Relaxed structures: P63/mmc Be(0001) on P-4m2 CdZnTe2(100) [zincblende (110)]

26 cells of Be(0001) on 4 of CdZnTe2(100), with [01-10] along [011]; the film is strained by +0.5% and −2.2% in the plane and +0.1% along its normal. The learned potential PET-MAD placed the film on the substrate, for up to three pairs of terminations. DFT then relaxed up to 6 Å on each side of the interface, with the rest of the substrate held and the rest of the film rigid, and the same atoms of each slab alone.

The interface (Be156Cd20Te40Zn20), relaxed in r2SCAN+rVV10:
236
Lattice="4.4305 6.3806 0 -13.2915 6.3806 0 0 0 44.8" pbc="T T F"
Te -0.002 1.645 6.645
Te -8.863 8.025 6.645
Te -4.432 8.025 6.645
Te -0.002 8.025 6.645
Zn -2.219 2.778 7.434
Zn -11.079 9.159 7.434
Zn -6.649 9.159 7.434
Zn -2.219 9.159 7.434
Cd 0.002 0.088 8.989
Cd -8.86 6.468 8.989
Cd -4.429 6.468 8.989
Cd 0.001 6.468 8.989
Te -6.646 4.718 9.158
Te -2.216 4.718 9.158
Te 2.215 4.718 9.158
Te -6.646 11.098 9.158
Te 0 1.727 11.313
Zn -6.646 3.19 11.313
Zn -2.215 3.19 11.313
Zn 2.215 3.19 11.313
Te -8.861 8.108 11.313
Te -4.431 8.108 11.313
Te 0 8.108 11.313
Zn -6.646 9.571 11.313
Cd 0 0 13.529
Te -6.646 4.653 13.529
Te -2.215 4.653 13.529
Te 2.215 4.653 13.529
Cd -8.861 6.381 13.529
Cd -4.431 6.381 13.529
Cd 0 6.381 13.529
Te -6.646 11.034 13.529
Te 0 1.727 15.744
Zn -6.646 3.19 15.744
Zn -2.215 3.19 15.744
Zn 2.215 3.19 15.744
Te -8.861 8.108 15.744
Te -4.431 8.108 15.744
Te 0 8.108 15.744
Zn -6.646 9.571 15.744
Cd 0 0 17.959
Te -6.646 4.653 17.959
Te -2.215 4.653 17.959
Te 2.215 4.653 17.959
Cd -8.861 6.381 17.959
Cd -4.431 6.381 17.959
Cd 0 6.381 17.959
Te -6.646 11.034 17.959
Te 0 1.727 20.175
Zn -6.646 3.19 20.175
Zn -2.215 3.19 20.175
Zn 2.215 3.19 20.175
Te -8.861 8.108 20.175
Te -4.431 8.108 20.175
Te 0 8.108 20.175
Zn -6.646 9.571 20.175
Te -6.649 4.669 22.338
Te -2.222 4.693 22.331
Te 2.203 4.678 22.38
Cd -8.888 6.349 22.378
Cd -4.447 6.399 22.414
Cd -0.007 6.411 22.422
Te -6.673 11.009 22.407
Cd -8.859 12.759 22.399
Zn -2.241 3.211 24.507
Zn -11.076 9.545 24.545
Zn -2.221 9.559 24.52
Te -0.018 1.771 24.588
Te -8.923 8.054 24.615
Te -4.428 8.123 24.625
Te 0.005 8.14 24.631
Zn -6.683 9.452 24.564
Te -6.724 4.865 26.502
Te -2.171 4.855 26.537
Te 2.316 4.764 26.703
Te -6.849 11.036 26.727
Cd 0.072 0.477 27.014
Cd -8.98 6.601 26.992
Cd -4.466 6.614 26.97
Cd 0.082 6.633 26.97
Be 1.397 3.959 29.011
Be -2.505 4.206 28.979
Be -6.371 4.449 28.992
Be -7.915 10.092 29.018
Be -2.675 2.019 29.15
Be -8.084 7.911 29.139
Be -12.032 8.15 29.132
Be -6.016 8.863 29.135
Be -9.947 9.106 29.108
Be -5.795 11.094 29.082
Be -9.798 11.356 29.079
Be -0.597 2.992 29.152
Be -4.517 3.237 29.195
Be -0.448 5.22 29.215
Be -8.249 5.711 29.24
Be -12.21 5.991 29.206
Be 1.553 6.253 29.186
Be -2.334 6.484 29.184
Be -6.206 6.71 29.187
Be -10.145 6.957 29.226
Be -0.299 7.445 29.243
Be -4.169 7.683 29.199
Be -2.143 8.635 29.171
Be -3.993 9.839 29.197
Be -0.822 0.827 29.255
Be -4.355 5.458 29.271
Be -1.882 3.065 30.923
Be -5.806 3.307 30.948
Be -7.693 4.534 30.942
Be 2.194 5.039 30.904
Be -1.726 5.292 30.928
Be -7.334 8.962 30.931
Be -11.251 9.209 30.906
Be -9.213 10.194 30.913
Be -7.169 11.169 30.913
Be -0.005 1.849 30.971
Be -3.93 2.088 30.985
Be 0.152 4.058 30.96
Be -3.773 4.294 30.966
Be -5.645 5.54 30.958
Be -9.56 5.783 30.984
Be 0.303 6.268 31.018
Be -3.606 6.516 31.009
Be -7.51 6.777 30.98
Be -11.433 7.02 30.979
Be 2.356 7.264 30.998
Be -1.553 7.499 31.005
Be -5.457 7.736 30.991
Be -9.365 7.984 30.972
Be -3.421 8.708 30.997
Be -5.294 9.936 30.958
Be -9.06 12.409 30.987
Be 1.443 3.99 32.731
Be -2.476 4.235 32.731
Be -6.393 4.483 32.733
Be -7.931 10.124 32.732
Be -5.881 11.114 32.741
Be -9.802 11.357 32.738
Be -0.768 0.81 32.772
Be -2.65 2.033 32.772
Be -0.603 3.007 32.766
Be -4.523 3.251 32.779
Be -0.433 5.218 32.765
Be -4.355 5.463 32.776
Be -8.27 5.716 32.767
Be -12.187 5.962 32.757
Be 1.618 6.204 32.759
Be -2.304 6.449 32.765
Be -6.225 6.695 32.769
Be -10.142 6.946 32.768
Be -0.259 7.435 32.776
Be -4.184 7.678 32.773
Be -8.101 7.924 32.766
Be -12.021 8.17 32.764
Be -2.144 8.658 32.778
Be -6.063 8.901 32.761
Be -9.977 9.147 32.751
Be -4.012 9.878 32.774
Be -0.014 1.85 34.565
Be -3.933 2.095 34.565
Be -1.888 3.077 34.565
Be -5.808 3.322 34.565
Be 0.157 4.059 34.565
Be -3.763 4.304 34.565
Be -7.682 4.549 34.565
Be 2.201 5.04 34.565
Be -1.718 5.286 34.565
Be -5.637 5.531 34.565
Be -9.556 5.777 34.565
Be 0.327 6.267 34.565
Be -3.592 6.513 34.565
Be -7.512 6.758 34.565
Be -11.431 7.003 34.565
Be 2.372 7.249 34.565
Be -1.547 7.494 34.565
Be -5.467 7.74 34.565
Be -9.386 7.985 34.565
Be -3.422 8.721 34.565
Be -7.341 8.967 34.565
Be -11.261 9.212 34.565
Be -5.296 9.948 34.565
Be -9.216 10.194 34.565
Be -7.171 11.175 34.565
Be -9.045 12.402 34.565
Be -0.77 0.802 36.351
Be -2.645 2.03 36.351
Be -0.6 3.011 36.351
Be -4.519 3.256 36.351
Be 1.445 3.993 36.351
Be -2.474 4.238 36.351
Be -6.394 4.483 36.351
Be -0.429 5.22 36.351
Be -4.349 5.465 36.351
Be -8.268 5.711 36.351
Be -12.187 5.956 36.351
Be 1.615 6.201 36.351
Be -2.304 6.447 36.351
Be -6.223 6.692 36.351
Be -10.143 6.938 36.351
Be -0.259 7.428 36.351
Be -4.178 7.674 36.351
Be -8.098 7.919 36.351
Be -12.017 8.165 36.351
Be -2.134 8.655 36.351
Be -6.053 8.901 36.351
Be -9.972 9.146 36.351
Be -4.008 9.883 36.351
Be -7.927 10.128 36.351
Be -5.882 11.11 36.351
Be -9.802 11.355 36.351
Be -0.017 1.851 38.186
Be -3.936 2.096 38.186
Be -1.891 3.078 38.186
Be -5.81 3.324 38.186
Be 0.154 4.06 38.186
Be -3.765 4.305 38.186
Be -7.685 4.551 38.186
Be 2.199 5.041 38.186
Be -1.721 5.287 38.186
Be -5.64 5.532 38.186
Be -9.559 5.778 38.186
Be 0.324 6.269 38.186
Be -3.595 6.514 38.186
Be -7.514 6.759 38.186
Be -11.434 7.005 38.186
Be 2.369 7.25 38.186
Be -1.55 7.495 38.186
Be -5.469 7.741 38.186
Be -9.389 7.986 38.186
Be -3.425 8.723 38.186
Be -7.344 8.968 38.186
Be -11.263 9.213 38.186
Be -5.299 9.95 38.186
Be -9.218 10.195 38.186
Be -7.174 11.177 38.186
Be -9.048 12.404 38.186

The strained slab of P63/mmc Be(0001) alone (Be156), relaxed in r2SCAN+rVV10:
156
Lattice="4.4305 6.3806 0 -13.2915 6.3806 0 0 0 22.4" pbc="T T F"
Be -0.787 0.796 6.625
Be -2.661 2.023 6.625
Be -0.616 3.004 6.625
Be -4.535 3.25 6.625
Be 1.429 3.986 6.625
Be -2.49 4.231 6.625
Be -6.41 4.477 6.625
Be -0.446 5.213 6.625
Be -4.365 5.459 6.625
Be -8.284 5.704 6.625
Be -12.204 5.949 6.625
Be 1.599 6.195 6.625
Be -2.32 6.44 6.625
Be -6.239 6.686 6.625
Be -10.159 6.931 6.625
Be -0.275 7.422 6.625
Be -4.195 7.667 6.625
Be -8.114 7.913 6.625
Be -12.033 8.158 6.625
Be -2.15 8.649 6.625
Be -6.069 8.894 6.625
Be -9.988 9.14 6.625
Be -4.024 9.876 6.625
Be -7.944 10.121 6.625
Be -5.899 11.103 6.625
Be -9.818 11.348 6.625
Be -0.021 1.84 8.467
Be -3.94 2.085 8.467
Be -1.895 3.067 8.467
Be -5.815 3.312 8.467
Be 0.15 4.048 8.467
Be -3.77 4.294 8.467
Be -7.689 4.539 8.467
Be 2.194 5.03 8.467
Be -1.725 5.275 8.467
Be -5.644 5.521 8.467
Be -9.563 5.766 8.467
Be 0.32 6.257 8.467
Be -3.599 6.502 8.467
Be -7.519 6.748 8.467
Be -11.438 6.993 8.467
Be 2.365 7.239 8.467
Be -1.554 7.484 8.467
Be -5.474 7.729 8.467
Be -9.393 7.975 8.467
Be -3.429 8.711 8.467
Be -7.348 8.957 8.467
Be -11.268 9.202 8.467
Be -5.303 9.938 8.467
Be -9.223 10.183 8.467
Be -7.178 11.165 8.467
Be -9.052 12.392 8.467
Be -0.776 0.796 10.28
Be -2.651 2.024 10.28
Be -0.606 3.005 10.28
Be -4.525 3.251 10.28
Be 1.439 3.987 10.28
Be -2.481 4.232 10.28
Be -6.4 4.478 10.28
Be -0.436 5.214 10.28
Be -4.355 5.459 10.28
Be -8.274 5.705 10.28
Be -12.194 5.95 10.28
Be 1.609 6.195 10.28
Be -2.31 6.441 10.28
Be -6.229 6.686 10.28
Be -10.149 6.932 10.28
Be -0.265 7.422 10.28
Be -4.185 7.668 10.28
Be -8.104 7.913 10.28
Be -12.023 8.159 10.28
Be -2.14 8.65 10.28
Be -6.059 8.895 10.28
Be -9.978 9.14 10.28
Be -4.014 9.877 10.28
Be -7.934 10.122 10.28
Be -5.889 11.104 10.28
Be -9.808 11.349 10.28
Be -0.023 1.841 12.089
Be -3.943 2.087 12.089
Be -1.898 3.069 12.089
Be -5.817 3.314 12.089
Be 0.147 4.05 12.089
Be -3.772 4.296 12.089
Be -7.691 4.541 12.089
Be 2.192 5.032 12.089
Be -1.727 5.277 12.089
Be -5.647 5.523 12.089
Be -9.566 5.768 12.089
Be 0.317 6.259 12.089
Be -3.602 6.504 12.089
Be -7.521 6.75 12.089
Be -11.44 6.995 12.089
Be 2.362 7.24 12.089
Be -1.557 7.486 12.089
Be -5.476 7.731 12.089
Be -9.396 7.977 12.089
Be -3.431 8.713 12.089
Be -7.351 8.958 12.089
Be -11.27 9.204 12.089
Be -5.306 9.94 12.089
Be -9.225 10.185 12.089
Be -7.18 11.167 12.089
Be -9.055 12.394 12.089
Be -0.78 0.794 13.874
Be -2.654 2.021 13.874
Be -0.609 3.003 13.874
Be -4.529 3.248 13.874
Be 1.436 3.984 13.874
Be -2.484 4.23 13.874
Be -6.403 4.475 13.874
Be -0.439 5.211 13.874
Be -4.358 5.457 13.874
Be -8.277 5.702 13.874
Be -12.197 5.948 13.874
Be 1.606 6.193 13.874
Be -2.313 6.438 13.874
Be -6.233 6.684 13.874
Be -10.152 6.929 13.874
Be -0.269 7.42 13.874
Be -4.188 7.665 13.874
Be -8.107 7.911 13.874
Be -12.026 8.156 13.874
Be -2.143 8.647 13.874
Be -6.062 8.893 13.874
Be -9.982 9.138 13.874
Be -4.017 9.874 13.874
Be -7.937 10.12 13.874
Be -5.892 11.101 13.874
Be -9.811 11.347 13.874
Be -0.026 1.843 15.709
Be -3.945 2.088 15.709
Be -1.9 3.07 15.709
Be -5.82 3.315 15.709
Be 0.144 4.051 15.709
Be -3.775 4.297 15.709
Be -7.694 4.542 15.709
Be 2.189 5.033 15.709
Be -1.73 5.279 15.709
Be -5.649 5.524 15.709
Be -9.569 5.769 15.709
Be 0.315 6.26 15.709
Be -3.604 6.505 15.709
Be -7.524 6.751 15.709
Be -11.443 6.996 15.709
Be 2.36 7.242 15.709
Be -1.56 7.487 15.709
Be -5.479 7.732 15.709
Be -9.398 7.978 15.709
Be -3.434 8.714 15.709
Be -7.353 8.96 15.709
Be -11.273 9.205 15.709
Be -5.309 9.941 15.709
Be -9.228 10.187 15.709
Be -7.183 11.168 15.709
Be -9.057 12.395 15.709

The interface (Be156Cd20Te40Zn20), relaxed in r2SCAN+rVV10:
236
Lattice="4.4305 6.3806 0 -13.2915 6.3806 0 0 0 44.8" pbc="T T F"
Te -6.65 4.465 6.851
Te -2.219 4.465 6.851
Te 2.211 4.465 6.851
Te -6.65 10.846 6.851
Cd -8.865 5.92 7.571
Cd -4.434 5.92 7.571
Cd -0.004 5.92 7.571
Cd -8.865 12.3 7.571
Te -0.003 1.747 9.217
Zn -6.648 3.23 9.157
Zn -2.218 3.23 9.157
Zn 2.213 3.23 9.157
Te -8.864 8.128 9.217
Te -4.434 8.128 9.217
Te -0.003 8.128 9.217
Zn -6.648 9.61 9.157
Cd 0 0 11.421
Te -6.646 4.653 11.421
Te -2.215 4.653 11.421
Te 2.215 4.653 11.421
Cd -8.861 6.381 11.421
Cd -4.431 6.381 11.421
Cd 0 6.381 11.421
Te -6.646 11.034 11.421
Te 0 1.727 13.636
Zn -6.646 3.19 13.636
Zn -2.215 3.19 13.636
Zn 2.215 3.19 13.636
Te -8.861 8.108 13.636
Te -4.431 8.108 13.636
Te 0 8.108 13.636
Zn -6.646 9.571 13.636
Cd 0 0 15.851
Te -6.646 4.653 15.851
Te -2.215 4.653 15.851
Te 2.215 4.653 15.851
Cd -8.861 6.381 15.851
Cd -4.431 6.381 15.851
Cd 0 6.381 15.851
Te -6.646 11.034 15.851
Te 0 1.727 18.066
Zn -6.646 3.19 18.066
Zn -2.215 3.19 18.066
Zn 2.215 3.19 18.066
Te -8.861 8.108 18.066
Te -4.431 8.108 18.066
Te 0 8.108 18.066
Zn -6.646 9.571 18.066
Cd 0 0 20.282
Te -6.646 4.653 20.282
Te -2.215 4.653 20.282
Te 2.215 4.653 20.282
Cd -8.861 6.381 20.282
Cd -4.431 6.381 20.282
Cd 0 6.381 20.282
Te -6.646 11.034 20.282
Zn 2.134 3.102 22.448
Te -8.849 8.171 22.448
Te -4.433 8.159 22.448
Zn -2.225 3.133 22.466
Te 0.002 8.055 22.534
Zn -2.187 9.545 22.474
Zn -6.634 9.611 22.493
Te -0.051 1.618 22.566
Te -6.649 4.718 24.608
Te -2.253 4.683 24.616
Cd -4.444 6.364 24.566
Cd 0.096 6.2 24.665
Cd -8.804 6.493 24.672
Te -6.523 11.14 24.655
Te 2.211 4.406 24.777
Cd -8.893 12.541 24.787
Te -0.64 1.746 26.687
Te -4.211 8.188 26.695
Te -0.227 8.155 26.7
Te -8.316 8.288 26.75
Zn -6.722 3.716 27.016
Zn -2.731 3.684 26.994
Zn -6.253 10.044 27.022
Zn 1.343 3.619 27.114
Be 0.001 0.252 28.875
Be -1.876 1.508 28.945
Be -3.589 4.958 28.937
Be -7.52 5.184 28.93
Be 2.364 5.664 28.945
Be -9.439 6.413 28.925
Be 0.513 6.888 28.884
Be -3.425 7.132 28.891
Be -7.367 7.372 28.884
Be -9.309 8.647 28.933
Be -7.016 11.832 28.877
Be 0.23 2.547 28.986
Be -3.714 2.79 28.988
Be -5.624 4.014 29.037
Be 0.327 4.734 28.993
Be -1.564 5.918 28.952
Be -5.499 6.152 28.953
Be -11.259 7.645 29.012
Be -1.401 8.149 28.958
Be -5.358 8.406 28.952
Be -3.239 9.417 29.044
Be -5.131 10.646 29.019
Be -9.059 10.871 28.991
Be 2.221 3.484 29.112
Be -1.689 3.771 29.052
Be -7.187 9.664 29.077
Be -4.211 6.11 30.736
Be -8.133 6.35 30.726
Be -6.067 7.338 30.736
Be -0.587 1.453 30.753
Be 1.453 2.42 30.817
Be -2.465 2.687 30.782
Be -0.422 3.67 30.791
Be -4.345 3.913 30.787
Be -8.28 4.164 30.802
Be 1.606 4.655 30.801
Be -2.319 4.9 30.786
Be -6.252 5.132 30.786
Be -10.186 5.375 30.775
Be 3.638 5.631 30.781
Be -0.282 5.875 30.755
Be -12.026 6.597 30.776
Be 1.785 6.84 30.76
Be -2.137 7.096 30.753
Be -9.982 7.578 30.765
Be -0.081 8.085 30.75
Be -4.021 8.326 30.75
Be -7.934 8.575 30.762
Be -1.962 9.315 30.8
Be -5.886 9.57 30.814
Be -9.79 9.816 30.795
Be -7.771 10.808 30.797
Be -3.434 7.157 32.546
Be -7.355 7.405 32.547
Be -0.022 0.284 32.555
Be -1.898 1.516 32.553
Be 0.154 2.508 32.564
Be -3.768 2.75 32.566
Be 2.196 3.487 32.593
Be -1.725 3.737 32.578
Be -5.644 3.98 32.58
Be 0.32 4.716 32.591
Be -3.597 4.957 32.578
Be -7.518 5.2 32.577
Be 2.367 5.685 32.579
Be -1.554 5.934 32.572
Be -5.474 6.177 32.569
Be -9.398 6.419 32.561
Be 0.486 6.911 32.55
Be -11.27 7.65 32.589
Be -1.387 8.142 32.555
Be -5.31 8.386 32.553
Be -9.23 8.631 32.553
Be -3.26 9.374 32.572
Be -7.185 9.622 32.581
Be -5.133 10.604 32.59
Be -9.051 10.849 32.596
Be -7.004 11.823 32.578
Be -0.611 1.454 34.374
Be 1.433 2.435 34.374
Be -2.486 2.681 34.374
Be -0.441 3.662 34.374
Be -4.36 3.908 34.374
Be -8.28 4.153 34.374
Be 1.604 4.644 34.374
Be -2.316 4.889 34.374
Be -6.235 5.135 34.374
Be -10.154 5.38 34.374
Be 3.649 5.626 34.374
Be -0.271 5.871 34.374
Be -4.19 6.116 34.374
Be -8.109 6.362 34.374
Be -12.029 6.607 34.374
Be 1.774 6.853 34.374
Be -2.145 7.098 34.374
Be -6.064 7.344 34.374
Be -9.984 7.589 34.374
Be -0.1 8.08 34.374
Be -4.019 8.325 34.374
Be -7.939 8.571 34.374
Be -1.975 9.307 34.374
Be -5.894 9.552 34.374
Be -9.813 9.798 34.374
Be -7.768 10.779 34.374
Be -0.025 0.293 36.16
Be -1.9 1.52 36.16
Be 0.145 2.501 36.16
Be -3.774 2.747 36.16
Be 2.19 3.483 36.16
Be -1.73 3.728 36.16
Be -5.649 3.974 36.16
Be 0.315 4.71 36.16
Be -3.604 4.955 36.16
Be -7.523 5.201 36.16
Be 2.36 5.692 36.16
Be -1.559 5.937 36.16
Be -5.478 6.182 36.16
Be -9.398 6.428 36.16
Be 0.486 6.919 36.16
Be -3.434 7.164 36.16
Be -7.353 7.41 36.16
Be -11.272 7.655 36.16
Be -1.389 8.146 36.16
Be -5.308 8.391 36.16
Be -9.227 8.636 36.16
Be -3.263 9.373 36.16
Be -7.182 9.618 36.16
Be -5.138 10.6 36.16
Be -9.057 10.845 36.16
Be -7.012 11.827 36.16
Be -0.609 1.453 37.995
Be 1.436 2.434 37.995
Be -2.483 2.68 37.995
Be -0.438 3.661 37.995
Be -4.358 3.907 37.995
Be -8.277 4.152 37.995
Be 1.607 4.643 37.995
Be -2.313 4.888 37.995
Be -6.232 5.134 37.995
Be -10.151 5.379 37.995
Be 3.651 5.625 37.995
Be -0.268 5.87 37.995
Be -4.187 6.115 37.995
Be -8.107 6.361 37.995
Be -12.026 6.606 37.995
Be 1.777 6.852 37.995
Be -2.142 7.097 37.995
Be -6.062 7.342 37.995
Be -9.981 7.588 37.995
Be -0.098 8.079 37.995
Be -4.017 8.324 37.995
Be -7.936 8.569 37.995
Be -1.972 9.306 37.995
Be -5.891 9.551 37.995
Be -9.811 9.796 37.995
Be -7.766 10.778 37.995
